Relaxed structures: F-43m ZnTe(111)B on R-3m Bi2GeTe4(0001)

4 cells of ZnTe(111)B on 4 of Bi2GeTe4(0001), with [1-10] along [1-210]; the film is strained by +0.7% and +0.7% in the plane and −0.3% along its normal. The learned potential PET-MAD placed the film on the substrate, for up to three pairs of terminations. DFT then relaxed up to 6 Å on each side of the interface, with the rest of the substrate held and the rest of the film rigid, and the same atoms of each slab alone.

The strained slab of F-43m ZnTe(111)B alone (28 Te and 28 Zn atoms), relaxed in r2SCAN+rVV10:
56
Lattice="8.6652 0 0 -4.3326 7.5043 0 0 0 34.56" pbc="T T F"
Te 2.166 6.324 6.576
Te 0.056 2.538 6.724
Te 4.29 2.553 6.721
Te -2.171 6.372 6.722
Zn -2.16 3.82 7.276
Zn 6.493 1.135 7.721
Zn 0.159 5.17 7.721
Zn 4.169 5.17 7.721
Zn 2.166 1.323 7.909
Te 6.511 1.305 10.377
Te 0.018 5.067 10.377
Te 4.336 5.068 10.376
Te 2.178 1.312 10.477
Zn 0.011 0.061 11.262
Zn 4.343 0.061 11.262
Zn -2.156 3.814 11.262
Zn 2.177 3.814 11.262
Te 0.011 0.062 13.9
Te 4.343 0.062 13.9
Te -2.156 3.814 13.9
Te 2.177 3.814 13.9
Zn 0.011 2.563 14.764
Zn 4.343 2.563 14.764
Zn -2.156 6.315 14.764
Zn 2.177 6.315 14.764
Te 0.011 2.563 17.402
Te 4.343 2.563 17.402
Te -2.156 6.315 17.402
Te 2.177 6.315 17.402
Zn 2.177 1.312 18.267
Zn 6.51 1.312 18.267
Zn 0.011 5.064 18.267
Zn 4.343 5.064 18.267
Te 2.177 1.312 20.904
Te 6.51 1.312 20.904
Te 0.011 5.064 20.904
Te 4.343 5.064 20.904
Zn 0.011 0.061 21.769
Zn 4.343 0.061 21.769
Zn -2.156 3.814 21.769
Zn 2.177 3.814 21.769
Te 0.012 0.064 24.417
Te 4.344 0.059 24.397
Te -2.149 3.82 24.397
Te 2.173 3.821 24.397
Zn 4.346 2.567 25.227
Zn 0.014 2.575 25.307
Zn -2.146 6.315 25.309
Zn 2.172 6.316 25.311
Te 4.344 2.568 27.905
Zn 2.02 1.228 27.989
Zn 6.668 1.222 27.991
Te 0.008 2.79 27.957
Zn 4.338 5.251 27.99
Te -1.964 6.206 27.962
Te 1.979 6.206 27.962

The interface (16 Bi, 8 Ge, 60 Te and 28 Zn atoms), relaxed in r2SCAN+rVV10:
112
Lattice="8.6652 0 0 -4.3326 7.5043 0 0 0 67.2" pbc="T T F"
Te 2.169 1.252 7.018
Te 6.502 1.252 7.018
Te 0.003 5.005 7.018
Te 4.336 5.005 7.018
Bi 0.006 0.002 8.761
Bi 4.338 0.002 8.761
Bi -2.161 3.754 8.761
Bi 2.172 3.754 8.761
Te 0.002 2.503 10.869
Te 4.335 2.503 10.869
Te -2.164 6.255 10.869
Te 2.168 6.255 10.869
Ge 2.166 1.251 12.506
Ge 6.499 1.251 12.506
Ge 0 5.003 12.506
Ge 4.333 5.003 12.506
Te 0 0 14.153
Te 4.333 0 14.153
Te -2.166 3.752 14.153
Te 2.166 3.752 14.153
Bi 0 2.501 16.245
Bi 4.333 2.501 16.245
Bi -2.166 6.254 16.245
Bi 2.166 6.254 16.245
Te 2.166 1.251 17.991
Te 6.499 1.251 17.991
Te 0 5.003 17.991
Te 4.333 5.003 17.991
Te 0 0 21.113
Te 4.333 0 21.113
Te -2.166 3.752 21.113
Te 2.166 3.752 21.113
Bi 0 2.501 22.858
Bi 4.333 2.501 22.858
Bi -2.166 6.254 22.858
Bi 2.166 6.254 22.858
Te 2.166 1.251 24.951
Te 6.499 1.251 24.951
Te 0 5.003 24.951
Te 4.333 5.003 24.951
Ge 0 0 26.598
Ge 4.333 0 26.598
Ge -2.166 3.752 26.598
Ge 2.166 3.752 26.598
Te 4.341 2.495 28.237
Te 2.164 6.239 28.25
Te 0.01 2.509 28.25
Te -2.147 6.24 28.255
Bi 6.494 1.25 30.322
Bi 2.158 1.253 30.328
Bi 4.324 5.004 30.328
Bi -0.009 5.005 30.35
Te 4.342 0.021 32.077
Te 2.195 3.731 32.08
Te 6.484 3.728 32.075
Te -4.325 7.496 32.062
Te -0.006 2.55 35.154
Te -2.119 6.211 35.162
Te 2.11 6.212 35.153
Zn -0.004 4.99 36.226
Zn 1.646 0.944 36.291
Zn 7.008 0.942 36.291
Zn 4.325 5.581 36.29
Te 2.175 1.242 38.844
Te 6.476 1.243 38.844
Te 4.326 4.966 38.842
Te -0.006 4.986 38.857
Zn -2.152 3.749 39.7
Zn 2.135 3.749 39.7
Zn -0.009 7.462 39.699
Zn 4.323 7.487 39.708
Te 2.165 3.729 42.343
Te 6.497 3.729 42.343
Te -0.001 7.481 42.343
Te 4.331 7.481 42.343
Zn -0.001 2.478 43.208
Zn 4.331 2.478 43.208
Zn -2.168 6.23 43.208
Zn 2.165 6.23 43.208
Te -0.001 2.478 45.846
Te 4.331 2.478 45.846
Te -2.168 6.23 45.846
Te 2.165 6.23 45.846
Zn 2.165 1.228 46.711
Zn 6.497 1.228 46.711
Zn -0.002 4.98 46.711
Zn 4.331 4.98 46.711
Te 2.165 1.228 49.348
Te 6.497 1.228 49.348
Te -0.001 4.98 49.348
Te 4.331 4.98 49.348
Zn 2.165 3.729 50.213
Zn 6.497 3.729 50.213
Zn -0.001 7.481 50.213
Zn 4.331 7.481 50.213
Te 2.165 3.729 52.851
Te 6.497 3.729 52.851
Te -0.001 7.481 52.851
Te 4.331 7.481 52.851
Zn 0.001 2.479 53.656
Zn 4.333 2.486 53.683
Zn -2.172 6.227 53.687
Zn 2.171 6.229 53.667
Te 2.292 6.159 56.34
Te 0.01 2.473 56.392
Te 4.339 2.621 56.381
Te -2.291 6.149 56.386
Zn 2.26 1.171 56.609
Zn 6.424 1.173 56.596
Zn 0.01 5.073 56.598
Zn 4.321 4.981 57.82
Te 4.08 5.115 60.208

The strained slab of F-43m ZnTe(111)B alone (28 Te and 28 Zn atoms), relaxed in r2SCAN+rVV10:
56
Lattice="8.6652 0 0 -4.3326 7.5043 0 0 0 38.4" pbc="T T F"
Te -0.018 2.544 6.673
Te -2.125 6.203 6.673
Te 2.098 6.207 6.673
Zn 1.632 0.933 7.81
Zn 7.005 0.932 7.815
Zn -0.014 4.985 7.759
Zn 4.317 5.584 7.812
Te 2.17 1.235 10.363
Te 6.474 1.234 10.367
Te -0.01 4.979 10.386
Te 4.323 4.962 10.363
Zn -2.158 3.741 11.227
Zn 2.134 3.74 11.226
Zn -0.013 7.457 11.226
Zn 4.321 7.48 11.236
Te 2.163 3.718 13.869
Te 6.495 3.718 13.869
Te -0.004 7.47 13.869
Te 4.329 7.47 13.869
Zn -0.004 2.467 14.733
Zn 4.329 2.467 14.733
Zn -2.17 6.219 14.733
Zn 2.163 6.219 14.733
Te -0.004 2.467 17.371
Te 4.329 2.467 17.371
Te -2.17 6.219 17.371
Te 2.162 6.219 17.371
Zn 2.162 1.216 18.236
Zn 6.495 1.216 18.236
Zn -0.004 4.968 18.236
Zn 4.329 4.968 18.236
Te 2.163 1.216 20.873
Te 6.495 1.216 20.873
Te -0.004 4.968 20.873
Te 4.329 4.968 20.873
Zn 2.162 3.717 21.738
Zn 6.495 3.717 21.738
Zn -0.004 7.47 21.738
Zn 4.329 7.47 21.738
Te 2.163 3.718 24.376
Te 6.495 3.718 24.376
Te -0.004 7.47 24.376
Te 4.329 7.47 24.376
Zn -0.002 2.467 25.181
Zn 4.33 2.475 25.208
Zn -2.174 6.216 25.212
Zn 2.169 6.217 25.192
Te 0.008 2.462 27.917
Te 4.336 2.61 27.906
Te -2.293 6.138 27.912
Te 2.29 6.147 27.865
Zn 2.257 1.159 28.134
Zn 6.422 1.162 28.121
Zn 0.007 5.062 28.124
Zn 4.319 4.97 29.345
Te 4.078 5.104 31.733
